Relaxed structures from a DFT study of the hcp Ru(0001) / 15.9 O atoms per nm² / fcc Rh(111) junction

They can include metastable forms and reference structures, such as a clean host or a free molecule. Learned potentials proposed many of the starting structures, and made any amorphous part.

One of the parted halves (O2Rh45), relaxed in r2SCAN with the first 18 atoms held:
47
Lattice="8.0879 0 0 -4.0439 7.0043 0 0 0 34" pbc="T T F"
Rh 0 0.006 24.988
Rh 2.696 0.006 24.988
Rh 5.392 0.006 24.988
Rh -1.348 2.341 24.988
Rh 1.348 2.341 24.988
Rh 4.044 2.341 24.988
Rh -2.696 4.676 24.988
Rh 0 4.676 24.988
Rh 2.696 4.676 24.988
Rh 0 1.563 27.178
Rh 2.696 1.563 27.178
Rh 5.392 1.563 27.178
Rh -1.348 3.897 27.178
Rh 1.348 3.897 27.178
Rh 4.044 3.897 27.178
Rh -2.696 6.232 27.178
Rh 0 6.232 27.178
Rh 2.696 6.232 27.178
O 4.047 0.782 17.227
O 0.004 3.116 17.162
Rh -1.33 2.348 18.403
Rh 1.336 2.348 18.405
Rh 4.047 2.377 18.407
Rh 0.003 4.655 18.406
Rh -1.38 6.988 18.405
Rh 1.386 6.989 18.406
Rh 2.732 4.691 18.49
Rh 5.362 4.691 18.489
Rh 4.046 6.967 18.489
Rh 0.003 1.56 20.638
Rh 2.692 1.562 20.621
Rh 5.4 1.562 20.621
Rh -1.347 3.895 20.639
Rh 1.352 3.896 20.64
Rh 4.047 3.883 20.62
Rh -2.681 6.235 20.618
Rh 0.003 6.223 20.621
Rh 2.687 6.236 20.618
Rh 1.352 0.777 22.799
Rh 6.738 0.776 22.799
Rh 0.002 3.117 22.812
Rh 2.704 3.116 22.8
Rh 5.386 3.116 22.8
Rh -1.349 5.458 22.799
Rh 1.352 5.458 22.8
Rh 4.046 0.782 22.856
Rh 4.046 5.452 22.852
